Relaxed surfaces of Y12Pd6Al (Im-3)

Miller indices refer to the conventional cell with roughly a = 10.0 Å. A slab's termination, or an adsorbate's site, needn't be the most stable one. Unless it was free, the lattice is the bulk crystal's, which may come from another functional.

A (111) slab with C added as an adsorbate (3 Al, 1 C, 18 Pd and 36 Y atoms), relaxed in r2SCAN with the first 29 atoms held:
58
Lattice="14.0643 0 0 7.0322 12.18 0 0 0 22.6141" pbc="T T F"
Pd 8.211 1.041 6.523
Pd 3.828 4.549 6.523
Pd 9.058 6.59 6.523
Y 10.894 0.449 6.887
Y 1.974 2.521 6.887
Y 8.229 9.21 6.887
Y 15.164 6.17 6.956
Y 11.826 8.142 6.956
Y 15.203 10.047 6.956
Y 5.64 2.435 7.209
Y 9.136 3.667 7.209
Y 6.321 6.079 7.209
Al 0 0 7.68
Pd 11.253 5.433 7.788
Pd 17.797 7.029 7.788
Pd 13.143 11.898 7.788
Y 12.766 3.1 8.15
Y 19.061 9.505 8.15
Y 10.366 11.755 8.15
Pd 15.035 4.504 9.071
Pd 10.448 9.087 9.071
Pd 16.71 10.768 9.071
Y 8.267 0.936 9.357
Y 3.709 4.553 9.357
Y 9.12 6.691 9.357
Al 7.032 4.06 10.057
Y 11.935 0.241 10.228
Y 1.273 1.723 10.228
Y 7.888 10.216 10.228
Y 16.276 7.879 9.885
Y 13.187 10.017 9.946
Y 12.782 6.517 9.97
Y 5.026 1.374 10.764
Y 10.377 3.603 10.776
Y 5.791 7.128 10.765
Pd 18.555 9.539 11.034
Pd 10.538 11.313 11.019
Pd 13.094 3.756 11.062
Y 10.415 8.621 11.918
Y 15.455 4.974 11.975
Y 16.214 10.782 11.97
Pd 10.38 1.122 12.345
Pd 2.891 2.626 12.285
C 12.572 8.245 12.446
Pd 7.714 8.44 12.432
Al 14.517 8.05 12.46
Y 4.992 4.313 12.935
Y 8.383 5.615 12.86
Y 7.797 1.937 13.027
Y 2.213 0.013 13.224
Y 12.976 2.058 13.157
Y 12.163 5.997 13.208
Y 19.936 10.427 13.18
Y 12.853 10.58 13.197
Y 17.383 7.645 13.274
Pd 5.071 1.313 13.536
Pd 10.282 3.662 13.56
Pd 5.889 6.893 13.677

A (111) slab with C added as an adsorbate (3 Al, 1 C, 18 Pd and 36 Y atoms), relaxed in r2SCAN with the first 29 atoms held:
58
Lattice="14.0643 0 0 7.0322 12.18 0 0 0 22.6141" pbc="T T F"
Pd 8.211 1.041 6.523
Pd 3.828 4.549 6.523
Pd 9.058 6.59 6.523
Y 10.894 0.449 6.887
Y 1.974 2.521 6.887
Y 8.229 9.21 6.887
Y 15.164 6.17 6.956
Y 11.826 8.142 6.956
Y 15.203 10.047 6.956
Y 5.64 2.435 7.209
Y 9.136 3.667 7.209
Y 6.321 6.079 7.209
Al 0 0 7.68
Pd 11.253 5.433 7.788
Pd 17.797 7.029 7.788
Pd 13.143 11.898 7.788
Y 12.766 3.1 8.15
Y 19.061 9.505 8.15
Y 10.366 11.755 8.15
Pd 15.035 4.504 9.071
Pd 10.448 9.087 9.071
Pd 16.71 10.768 9.071
Y 8.267 0.936 9.357
Y 3.709 4.553 9.357
Y 9.12 6.691 9.357
Al 7.032 4.06 10.057
Y 11.935 0.241 10.228
Y 1.273 1.723 10.228
Y 7.888 10.216 10.228
Y 12.774 6.448 9.89
Y 16.188 7.892 9.883
Y 13.168 10.098 9.898
Y 5.002 1.441 10.708
Y 10.36 3.549 10.727
Y 5.692 7.12 10.675
Pd 13.088 3.676 11.025
Pd 10.621 11.337 10.967
Pd 18.535 9.563 11.102
Y 16.125 10.786 11.944
Y 15.364 5.031 11.969
Y 10.519 8.714 12.084
Pd 2.861 2.704 12.234
Pd 7.847 8.058 12.154
Pd 10.31 1.104 12.279
Al 14.074 8.154 12.43
C 8.459 10.083 12.631
Y 8.36 5.507 12.811
Y 4.877 4.422 12.946
Y 7.755 1.982 12.951
Y 12.907 2.047 13.153
Y 12.081 5.645 13.192
Y 17.261 7.707 13.221
Y 6.224 10.245 13.218
Y 12.92 11.094 13.201
Y 9.261 12.1 13.237
Pd 5.019 1.518 13.552
Pd 10.282 3.557 13.587
Pd 5.817 6.963 13.561

A (111) slab with C added as an adsorbate (3 Al, 1 C, 18 Pd and 36 Y atoms), relaxed in r2SCAN with the first 29 atoms held:
58
Lattice="14.0643 0 0 7.0322 12.18 0 0 0 22.6141" pbc="T T F"
Pd 8.211 1.041 6.523
Pd 3.828 4.549 6.523
Pd 9.058 6.59 6.523
Y 10.894 0.449 6.887
Y 1.974 2.521 6.887
Y 8.229 9.21 6.887
Y 15.164 6.17 6.956
Y 11.826 8.142 6.956
Y 15.203 10.047 6.956
Y 5.64 2.435 7.209
Y 9.136 3.667 7.209
Y 6.321 6.079 7.209
Al 0 0 7.68
Pd 11.253 5.433 7.788
Pd 17.797 7.029 7.788
Pd 13.143 11.898 7.788
Y 12.766 3.1 8.15
Y 19.061 9.505 8.15
Y 10.366 11.755 8.15
Pd 15.035 4.504 9.071
Pd 10.448 9.087 9.071
Pd 16.71 10.768 9.071
Y 8.267 0.936 9.357
Y 3.709 4.553 9.357
Y 9.12 6.691 9.357
Al 7.032 4.06 10.057
Y 11.935 0.241 10.228
Y 1.273 1.723 10.228
Y 7.888 10.216 10.228
Y 12.784 6.423 9.87
Y 16.174 7.861 9.87
Y 13.235 10.076 9.87
Y 4.951 1.422 10.726
Y 10.355 3.578 10.728
Y 5.787 7.18 10.727
Pd 13.077 3.694 11.012
Pd 18.387 9.476 11.016
Pd 10.732 11.184 11.018
C 14.061 0.001 11.936
Y 15.364 5.018 11.95
Y 10.724 8.543 11.952
Y 16.101 10.801 11.95
Pd 10.294 1.125 12.308
Pd 2.851 2.706 12.311
Pd 7.944 8.353 12.308
Al 14.064 8.116 12.423
Y 7.737 2.046 12.883
Y 4.934 4.453 12.885
Y 8.419 5.676 12.883
Y 13.067 1.843 13.001
Y 19.999 10.397 13
Y 9.122 12.119 12.998
Y 12.094 5.596 13.19
Y 17.233 7.679 13.19
Y 12.859 11.088 13.187
Pd 5.023 1.547 13.55
Pd 10.211 3.581 13.554
Pd 5.855 7.055 13.551

A (111) slab (3 Al, 18 Pd and 36 Y atoms), relaxed in r2SCAN with the first 29 atoms held:
57
Lattice="14.0643 0 0 7.0322 12.18 0 0 0 22.6141" pbc="T T F"
Pd 8.211 1.041 6.523
Pd 3.828 4.549 6.523
Pd 9.058 6.59 6.523
Y 10.894 0.449 6.887
Y 1.974 2.521 6.887
Y 8.229 9.21 6.887
Y 15.164 6.17 6.956
Y 11.826 8.142 6.956
Y 15.203 10.047 6.956
Y 5.64 2.435 7.209
Y 9.136 3.667 7.209
Y 6.321 6.079 7.209
Al 0 0 7.68
Pd 11.253 5.433 7.788
Pd 17.797 7.029 7.788
Pd 13.143 11.898 7.788
Y 12.766 3.1 8.15
Y 19.061 9.505 8.15
Y 10.366 11.755 8.15
Pd 15.035 4.504 9.071
Pd 10.448 9.087 9.071
Pd 16.71 10.768 9.071
Y 8.267 0.936 9.357
Y 3.709 4.553 9.357
Y 9.12 6.691 9.357
Al 7.032 4.06 10.057
Y 11.935 0.241 10.228
Y 1.273 1.723 10.228
Y 7.888 10.216 10.228
Y 12.788 6.398 9.885
Y 16.194 7.878 9.886
Y 13.21 10.087 9.886
Y 4.942 1.428 10.755
Y 10.357 3.566 10.754
Y 5.797 7.188 10.754
Pd 13.094 3.618 11.043
Pd 18.446 9.531 11.047
Pd 10.647 11.213 11.044
Y 15.363 5.024 11.962
Y 10.734 8.542 11.963
Y 16.093 10.796 11.964
Pd 10.333 1.087 12.323
Pd 2.806 2.691 12.324
Pd 7.957 8.405 12.323
Al 14.063 8.121 12.43
Y 7.745 2.039 12.903
Y 4.929 4.455 12.899
Y 8.426 5.685 12.903
Y 12.964 1.949 13.157
Y 12.091 5.596 13.228
Y 17.239 7.674 13.226
Y 19.962 10.255 13.157
Y 12.863 11.092 13.229
Y 9.267 12.162 13.157
Pd 5.008 1.535 13.588
Pd 10.233 3.57 13.586
Pd 5.857 7.078 13.585

A (111) slab with O added as an adsorbate (3 Al, 1 O, 18 Pd and 36 Y atoms), relaxed in r2SCAN with the first 29 atoms held:
58
Lattice="14.0643 0 0 7.0322 12.18 0 0 0 22.6141" pbc="T T F"
Pd 8.211 1.041 6.523
Pd 3.828 4.549 6.523
Pd 9.058 6.59 6.523
Y 10.894 0.449 6.887
Y 1.974 2.521 6.887
Y 8.229 9.21 6.887
Y 15.164 6.17 6.956
Y 11.826 8.142 6.956
Y 15.203 10.047 6.956
Y 5.64 2.435 7.209
Y 9.136 3.667 7.209
Y 6.321 6.079 7.209
Al 0 0 7.68
Pd 11.253 5.433 7.788
Pd 17.797 7.029 7.788
Pd 13.143 11.898 7.788
Y 12.766 3.1 8.15
Y 19.061 9.505 8.15
Y 10.366 11.755 8.15
Pd 15.035 4.504 9.071
Pd 10.448 9.087 9.071
Pd 16.71 10.768 9.071
Y 8.267 0.936 9.357
Y 3.709 4.553 9.357
Y 9.12 6.691 9.357
Al 7.032 4.06 10.057
Y 11.935 0.241 10.228
Y 1.273 1.723 10.228
Y 7.888 10.216 10.228
Y 12.794 6.384 9.893
Y 16.202 7.888 9.893
Y 13.196 10.088 9.893
Y 4.942 1.409 10.744
Y 10.373 3.576 10.744
Y 5.781 7.196 10.744
Pd 13.1 3.587 11.101
Pd 18.471 9.55 11.101
Pd 10.623 11.221 11.101
Y 15.372 5.014 11.967
Y 10.721 8.54 11.967
Y 16.1 10.806 11.967
Pd 10.336 1.102 12.302
Pd 2.816 2.677 12.303
Pd 7.943 8.401 12.302
Al 14.064 8.12 12.44
Y 7.743 2.038 12.894
Y 4.925 4.454 12.893
Y 8.427 5.687 12.893
Y 12.099 5.566 13.226
Y 17.258 7.695 13.226
Y 12.834 11.098 13.227
Y 2.06 0.019 13.263
Y 13.017 1.773 13.263
Y 6.02 10.387 13.262
Pd 4.997 1.54 13.564
Pd 10.231 3.558 13.566
Pd 5.866 7.083 13.564
O 0.002 0 13.99

A (111) slab with O added as an adsorbate (3 Al, 1 O, 18 Pd and 36 Y atoms), relaxed in r2SCAN with the first 29 atoms held:
58
Lattice="14.0643 0 0 7.0322 12.18 0 0 0 22.6141" pbc="T T F"
Pd 8.211 1.041 6.523
Pd 3.828 4.549 6.523
Pd 9.058 6.59 6.523
Y 10.894 0.449 6.887
Y 1.974 2.521 6.887
Y 8.229 9.21 6.887
Y 15.164 6.17 6.956
Y 11.826 8.142 6.956
Y 15.203 10.047 6.956
Y 5.64 2.435 7.209
Y 9.136 3.667 7.209
Y 6.321 6.079 7.209
Al 0 0 7.68
Pd 11.253 5.433 7.788
Pd 17.797 7.029 7.788
Pd 13.143 11.898 7.788
Y 12.766 3.1 8.15
Y 19.061 9.505 8.15
Y 10.366 11.755 8.15
Pd 15.035 4.504 9.071
Pd 10.448 9.087 9.071
Pd 16.71 10.768 9.071
Y 8.267 0.936 9.357
Y 3.709 4.553 9.357
Y 9.12 6.691 9.357
Al 7.032 4.06 10.057
Y 11.935 0.241 10.228
Y 1.273 1.723 10.228
Y 7.888 10.216 10.228
Y 12.793 6.401 9.88
Y 16.189 7.879 9.88
Y 13.211 10.081 9.88
Y 4.946 1.426 10.754
Y 10.357 3.571 10.754
Y 5.794 7.184 10.754
Pd 13.097 3.621 11.029
Pd 18.444 9.532 11.029
Pd 10.652 11.207 11.029
Y 15.372 5.01 11.958
Y 10.717 8.542 11.958
Y 16.104 10.808 11.958
Pd 10.338 1.093 12.333
Pd 2.81 2.68 12.333
Pd 7.949 8.406 12.333
Al 14.064 8.12 12.412
Y 7.691 2.128 13.018
Y 5.03 4.456 13.018
Y 8.376 5.597 13.018
Y 12.983 1.967 13.15
Y 12.145 5.615 13.23
Y 17.193 7.71 13.23
Y 19.934 10.26 13.15
Y 12.855 11.034 13.23
Y 9.276 12.133 13.15
Pd 4.875 1.389 13.581
Pd 10.424 3.527 13.581
O 7.032 4.06 13.641
Pd 5.798 7.263 13.581

A (110) slab (4 Al, 24 Pd and 48 Y atoms), relaxed in r2SCAN:
76
Lattice="8.6126 0 0 -2.8709 16.2401 0 0 0 29.3643" pbc="T T F"
Al 0.148 0.113 8.18
Pd 4.81 3.718 8.612
Y 5.69 10.126 8.554
Pd -0.54 11.427 8.555
Y 2.691 1.885 8.656
Y -0.239 14.468 8.942
Y 7.811 3.093 8.952
Y 5.639 6.419 9.057
Y 2.238 11.291 9.069
Y 5.932 0.226 9.745
Y 2.247 5.42 9.698
Y 0.167 8.435 9.678
Y 5.07 13.659 9.777
Pd -0.827 5.465 10.29
Pd 1.944 13.611 10.323
Y 3.532 8.567 11.046
Pd 6.501 8.963 10.998
Pd 4.858 11.231 10.996
Y 0.67 0.498 11.057
Pd 3.742 0.924 11.179
Pd 2.166 3.212 11.2
Y -0.686 11.71 11.225
Y 5.12 3.602 11.288
Pd 0.926 6.736 11.906
Pd 3.612 14.762 12.109
Y -0.082 3.809 12.608
Y 6.454 6.762 12.632
Y 2.735 11.895 12.617
Y 0.607 14.858 12.599
Y 6.43 0.913 13.38
Y 2.992 5.747 13.385
Y 0.664 9.007 13.393
Y 5.838 13.872 13.399
Pd 3.661 8.674 13.727
Pd 0.826 0.558 13.756
Y 5.844 10.239 13.763
Y 3.022 2.117 13.868
Al 5.786 4.091 14.704
Al -0.044 12.149 14.661
Y 2.72 14.123 15.496
Y -0.102 6.001 15.601
Pd 2.081 7.566 15.638
Pd 4.916 15.682 15.608
Y -0.096 2.368 15.965
Y 5.078 7.233 15.971
Y 2.75 10.493 15.979
Y -0.689 15.327 15.985
Y 3.006 4.345 16.747
Y -0.712 9.478 16.733
Y 5.134 1.382 16.765
Y 5.824 12.431 16.756
Pd 2.129 1.478 17.256
Pd 4.815 9.504 17.458
Y 6.428 4.53 18.139
Y 0.622 12.638 18.077
Pd 3.576 13.028 18.165
Pd 1.999 15.316 18.185
Y 2.21 7.673 18.318
Y 5.072 15.742 18.308
Pd 0.884 5.009 18.368
Pd -0.759 7.277 18.367
Pd 3.798 2.63 19.042
Pd 6.569 10.775 19.074
Y 0.671 2.581 19.587
Y -0.19 16.014 19.62
Y 5.574 7.805 19.686
Y 3.495 10.82 19.666
Y 3.504 4.949 20.296
Y 0.103 9.821 20.307
Y 5.98 1.772 20.422
Y -2.07 13.147 20.412
Y 3.051 14.355 20.708
Pd 6.281 4.813 20.81
Y 0.051 6.114 20.81
Pd 0.932 12.522 20.752
Al 5.594 16.127 21.184

A (110) slab (2 Al, 12 Pd and 24 Y atoms), relaxed in r2SCAN with the first 14 atoms held:
38
Lattice="8.6126 0 0 -2.8709 8.12 0 0 0 28.5553" pbc="T T F"
Pd -0.786 6.646 12.129
Y 0.117 3.787 12.592
Y 2.21 6.747 12.592
Y 2.21 0.906 13.401
Y 5.624 5.734 13.401
Pd 7.826 0.556 13.719
Y 5.624 2.113 13.873
Al 2.871 4.06 14.682
Y 0.117 6.007 15.491
Pd -2.085 7.564 15.645
Y 0.117 2.386 15.964
Y 3.531 7.214 15.964
Y 3.531 1.373 16.773
Y 5.624 4.333 16.773
Al 8.452 0.114 8.169
Y 5.921 1.903 8.633
Pd 3.637 3.518 8.608
Y 0.756 3.088 8.972
Y 3.082 6.378 8.972
Y 2.682 0.244 9.74
Y 6.406 5.51 9.74
Pd 0.869 5.476 10.29
Y 7.942 0.475 11.042
Pd 4.893 0.926 11.156
Pd 6.5 3.198 11.156
Y 3.533 3.592 11.287
Pd 6.643 1.393 17.405
Y 2.205 4.531 18.118
Pd -0.833 4.986 18.295
Pd 0.763 7.243 18.295
Y -2.229 7.667 18.319
Pd 4.903 2.623 19.06
Y -0.63 2.678 19.638
Y 3.007 7.821 19.638
Y 2.758 1.731 20.346
Y 5.029 4.943 20.346
Pd 2.141 4.576 20.8
Y -0.081 6.147 20.784

A (111) slab (4 Al, 24 Pd and 48 Y atoms), relaxed in r2SCAN:
76
Lattice="14.0643 0 0 7.0322 12.18 0 0 0 25.485" pbc="T T F"
Pd 8.161 1.041 7.84
Pd 3.853 4.591 7.84
Pd 9.082 6.547 7.84
Y 10.834 0.454 8.025
Y 2.008 2.57 8.025
Y 8.254 9.156 8.025
Y 15.211 6.203 8.286
Y 11.831 8.085 8.286
Y 15.151 10.072 8.286
Y 5.647 2.449 8.515
Y 9.12 3.666 8.515
Y 6.329 6.065 8.515
Al 0 0 8.72
Y 12.798 3.152 9.245
Pd 11.216 5.422 9.228
Pd 17.825 7.003 9.228
Y 19 9.507 9.245
Y 10.395 11.701 9.245
Pd 13.151 11.936 9.228
Pd 15.056 4.55 10.361
Pd 10.476 9.046 10.361
Pd 16.66 10.764 10.361
Y 8.309 0.943 10.707
Y 3.694 4.513 10.707
Y 9.093 6.724 10.707
Y 11.985 0.272 11.26
Y 1.275 1.665 11.26
Al 7.032 4.06 11.333
Y 12.797 6.405 11.295
Y 16.183 7.88 11.295
Y 13.213 10.075 11.295
Y 7.837 10.244 11.26
Y 4.986 1.371 12.014
Y 10.384 3.633 12.014
Y 5.726 7.177 12.014
Pd 13.115 3.588 12.098
Pd 18.464 9.564 12.098
Pd 10.614 11.208 12.098
Pd 10.482 0.972 13.387
Pd 2.633 2.616 13.387
Pd 7.981 8.592 13.387
Y 15.37 5.003 13.471
Y 10.712 8.547 13.471
Y 16.11 10.809 13.471
Y 13.26 1.936 14.225
Y 7.883 2.105 14.19
Y 4.913 4.3 14.19
Y 8.3 5.775 14.19
Al 14.064 8.12 14.152
Y 19.822 10.515 14.225
Y 9.111 11.909 14.225
Y 12.003 5.456 14.778
Y 17.402 7.667 14.778
Y 12.787 11.237 14.778
Pd 4.436 1.416 15.124
Pd 10.62 3.134 15.124
Pd 6.04 7.63 15.124
Y 10.701 0.479 16.24
Y 2.096 2.673 16.24
Y 8.299 9.028 16.24
Pd 7.945 0.245 16.257
Pd 3.271 5.177 16.257
Pd 9.88 6.758 16.257
Al 0 0 16.765
Y 14.767 6.115 16.97
Y 11.976 8.514 16.97
Y 15.45 9.731 16.97
Y 5.945 2.108 17.199
Y 9.266 4.095 17.199
Y 5.885 5.977 17.199
Y 12.843 3.024 17.46
Y 19.088 9.61 17.46
Y 10.262 11.726 17.46
Pd 12.015 5.633 17.645
Pd 17.243 7.589 17.645
Pd 12.935 11.139 17.645

A (211) slab (3 Al, 18 Pd and 36 Y atoms), relaxed in r2SCAN with the first 19 atoms held:
57
Lattice="8.6126 0 0 0 14.0643 0 0 0 27.0251" pbc="T T F"
Pd 0.786 3.516 11.71
Y 3.531 5.751 11.722
Pd 6.528 6.069 12.072
Y 6.402 3.372 12.161
Y 2.988 2.091 12.355
Al 5.742 0 12.628
Y 8.495 11.974 12.901
Y 5.081 10.692 13.095
Pd 4.956 7.995 13.184
Y 7.952 8.314 13.534
Pd 2.085 10.548 13.546
Y 0.661 4.942 14.001
Pd 3.657 4.479 14.102
Y 8.495 1.282 14.302
Y 2.988 13.255 14.575
Y 2.753 7.841 14.741
Y 5.859 5.751 15.014
Pd 2.085 2.553 15.214
Y 5.081 2.091 15.315
Pd 6.16 9.803 7.891
Y 1.215 13.206 7.878
Y 3.467 10.29 8.321
Pd 4.106 13.013 8.351
Y 0.143 8.962 8.459
Y 1.971 3.752 9.046
Y 5.628 5.137 8.962
Al 2.807 7.061 8.966
Y 5.267 1.423 9.337
Pd 2.498 1.075 9.47
Pd 7.564 3.277 9.509
Pd 0.846 11.442 9.828
Y 6.474 11.871 9.768
Y 5.593 8.319 10.274
Y 0.121 6.17 10.612
Y 8.557 0.851 10.729
Y 3.036 12.752 10.987
Pd 7.826 9.609 11.156
Y 2.189 9.084 11.309
Pd 3.566 10.524 15.842
Y 6.416 12.78 15.892
Y 0.617 10.395 16.22
Pd 0.86 13.096 16.217
Y 5.819 9.124 16.375
Al 0.015 7.027 16.686
Y 2.783 4.941 16.838
Y 7.88 3.682 17.063
Pd 7.793 0.972 17.224
Y 2.229 1.2 17.545
Pd 5.09 3.658 17.638
Y 2.781 8.363 18.113
Y 3.661 11.934 18.112
Pd 6.64 11.206 18.209
Y 5.653 6.234 18.605
Y 5.594 1.021 18.713
Y 0.089 12.79 18.905
Y 7.986 8.973 19.144
Pd 5.223 8.983 19.209

A (321) slab (4 Al, 24 Pd and 48 Y atoms), relaxed in r2SCAN:
76
Lattice="8.6126 0 0 -2.8709 21.4836 0 0 0 25.0716" pbc="T T F"
Y 3.044 20.291 7.731
Y 2.793 0.939 7.966
Pd 3.85 17.649 8.201
Y 3.469 4.652 8.321
Pd 6.282 4.776 8.351
Pd -0.457 7.618 8.354
Y 2.235 8.231 8.37
Y -0.819 10.419 8.422
Y 2.659 11.856 8.623
Y 0.838 17.12 8.713
Y -2.234 19.663 8.688
Pd 4.606 9.916 8.76
Y 5.872 15.771 8.789
Y 7.885 1.675 8.9
Pd 4.932 2.336 8.866
Al -0.051 13.794 8.933
Pd 0.792 19.827 9.068
Y 5.62 7.317 9.51
Y 0.164 5.206 9.563
Y 5.845 12.616 10.361
Pd 2.01 0.073 10.492
Y 2.683 14.754 10.497
Pd -2.061 17.896 10.674
Y 3.541 18.387 10.771
Y 5.043 0.367 10.865
Pd 6.469 9.822 10.856
Y 2.25 2.747 11.094
Y 5.652 4.064 11.099
Al 2.88 6.13 11.263
Pd 7.872 2.552 11.422
Y 0.06 8.285 11.365
Y 3.508 9.542 11.422
Y 0.585 11.965 11.426
Pd 4.943 15.842 11.529
Y -0.658 15.396 11.589
Pd 3.537 12.22 11.683
Y 0.117 19.013 11.878
Y 5.559 21.129 12.009
Y 0.183 4.959 13.062
Y 5.624 7.074 13.193
Pd 2.205 13.867 13.389
Pd 0.798 10.245 13.542
Y 6.4 10.691 13.482
Pd 0.74 2.052 13.649
Y 5.156 14.123 13.646
Y 2.234 16.545 13.649
Y 5.682 17.802 13.707
Al 2.862 19.957 13.808
Y 2.961 0.54 13.973
Y 6.362 1.857 13.978
Y 3.57 4.236 14.207
Pd -0.727 16.265 14.216
Y 2.201 7.7 14.3
Pd -0.809 8.191 14.398
Pd 6.603 4.531 14.58
Y 3.059 11.333 14.575
Y -0.103 13.471 14.711
Y 5.578 20.882 15.509
Y 0.122 18.77 15.561
Pd 4.949 6.26 16.003
Al 5.793 12.293 16.138
Pd 3.681 2.268 16.205
Y 0.728 2.928 16.172
Y -0.13 10.316 16.282
Pd 1.136 16.171 16.311
Y -0.637 6.425 16.384
Y 4.904 8.967 16.359
Y 3.083 14.231 16.449
Y -2.052 15.668 16.65
Y 3.506 17.856 16.702
Pd -2.414 18.469 16.717
Pd -0.54 21.312 16.72
Y 2.273 21.435 16.751
Pd 1.892 8.438 16.871
Y 5.819 3.664 17.106
Y 2.697 5.796 17.341

A (100) slab (3 Al, 18 Pd and 36 Y atoms), relaxed in r2SCAN:
57
Lattice="9.945 0 0 0 9.945 0 0 0 32.4665" pbc="T T F"
Pd 0 4.972 8.058
Y 0 1.952 9.263
Y 0 7.993 9.263
Y 2.133 4.972 9.676
Y 7.812 4.972 9.676
Pd 1.325 0 11.176
Pd 8.62 0 11.176
Y 3.138 2.005 11.323
Y 6.807 2.005 11.323
Pd 0 3.611 11.255
Pd 0 6.334 11.255
Y 3.138 7.94 11.323
Y 6.807 7.94 11.323
Al 4.972 4.972 11.398
Pd 4.972 0 12.328
Y 2.037 4.972 13.141
Y 7.908 4.972 13.141
Y 0 1.803 13.286
Y 0 8.142 13.286
Y 4.972 3.163 14.226
Y 4.972 6.782 14.226
Y 3.044 0 14.366
Y 6.901 0 14.366
Pd 0 4.972 14.889
Al 0 0 16.233
Pd 4.972 1.359 16.233
Y 1.82 2.925 16.233
Y 8.125 2.925 16.233
Pd 3.602 4.972 16.233
Pd 6.343 4.972 16.233
Y 1.82 7.02 16.233
Y 8.125 7.02 16.233
Pd 4.972 8.586 16.233
Pd 0 4.972 17.578
Y 3.044 0 18.101
Y 6.901 0 18.101
Y 4.972 3.163 18.241
Y 4.972 6.782 18.241
Y 0 1.803 19.18
Y 0 8.142 19.18
Y 2.037 4.972 19.326
Y 7.908 4.972 19.326
Pd 4.972 0 20.139
Y 3.138 2.005 21.144
Y 6.807 2.005 21.144
Al 4.972 4.972 21.068
Y 3.138 7.94 21.144
Y 6.807 7.94 21.144
Pd 0 3.611 21.211
Pd 0 6.334 21.211
Pd 1.325 0 21.291
Pd 8.62 0 21.291
Y 2.133 4.972 22.791
Y 7.812 4.972 22.791
Y 0 1.952 23.204
Y 0 7.993 23.204
Pd 0 4.972 24.409

A (310) slab (4 Al, 24 Pd and 48 Y atoms), relaxed in r2SCAN with the first 31 atoms held:
76
Lattice="9.945 0 0 -4.9725 15.7244 0 0 0 27.5989" pbc="T T F"
Y 4.972 6.523 11.583
Y 2.016 1.425 11.794
Y 7.929 1.425 11.794
Y 0 11.666 11.877
Y -1.812 8.5 12.027
Y 1.812 8.5 12.027
Al 4.972 3.145 12.367
Y -3.16 13.514 12.707
Y 3.16 13.514 12.707
Y 2.016 4.864 12.94
Y 7.929 4.864 12.94
Y 4.972 10.348 12.858
Y 0 15.491 13.152
Pd 0 6.57 13.509
Pd 0 2.714 13.659
Pd 3.611 7.862 13.94
Pd 6.334 7.862 13.94
Pd 0 13.01 14.22
Pd 0 9.154 14.37
Y 0 0.233 14.728
Y -2.016 10.86 14.939
Y 2.016 10.86 14.939
Y 4.972 5.377 15.022
Y 3.16 2.21 15.172
Y 6.785 2.21 15.172
Al 4.972 12.579 15.512
Y -1.812 7.225 15.852
Y 1.812 7.225 15.852
Y 0 4.058 16.003
Y -2.016 14.299 16.085
Y 2.016 14.299 16.085
Pd -1.401 5.222 7.761
Pd 1.401 5.222 7.761
Pd 4.972 9.742 7.879
Pd 4.972 5.706 8.478
Y 0 2.626 8.623
Y 2.984 7.657 8.628
Y 6.961 7.657 8.628
Y 0 12.647 8.609
Y -3.281 14.881 9.003
Y 3.281 14.881 9.003
Al 0 9.484 9.47
Y 4.972 0.762 9.74
Y 3.039 4.116 9.661
Y 6.906 4.116 9.661
Y -3.027 11.075 9.762
Y 3.027 11.075 9.762
Y 0 6.112 10.017
Pd 4.972 8.979 10.469
Pd 4.972 12.825 10.511
Pd -1.38 14.071 10.627
Pd 1.38 14.071 10.627
Pd 0 3.554 11.077
Pd 4.972 15.434 11.28
Y 4.972 9.172 16.332
Pd 4.972 0.205 16.845
Pd 0 12.119 16.895
Pd 1.374 1.679 17.256
Pd 8.571 1.679 17.256
Pd 4.972 2.898 17.295
Pd 4.972 6.709 17.398
Y 0 9.567 17.771
Y 3.012 4.607 18.084
Y 6.933 4.607 18.084
Y -3.094 11.675 18.186
Y 3.094 11.675 18.186
Y 4.972 14.96 18.164
Al 0 6.292 18.422
Y 3.242 0.951 18.954
Y 6.703 0.951 18.954
Y 0 13.624 19.044
Y 3.05 7.898 19.247
Y 6.895 7.898 19.247
Pd 4.972 9.928 19.241
Y 0 3.116 19.293
Pd 4.972 5.821 19.98
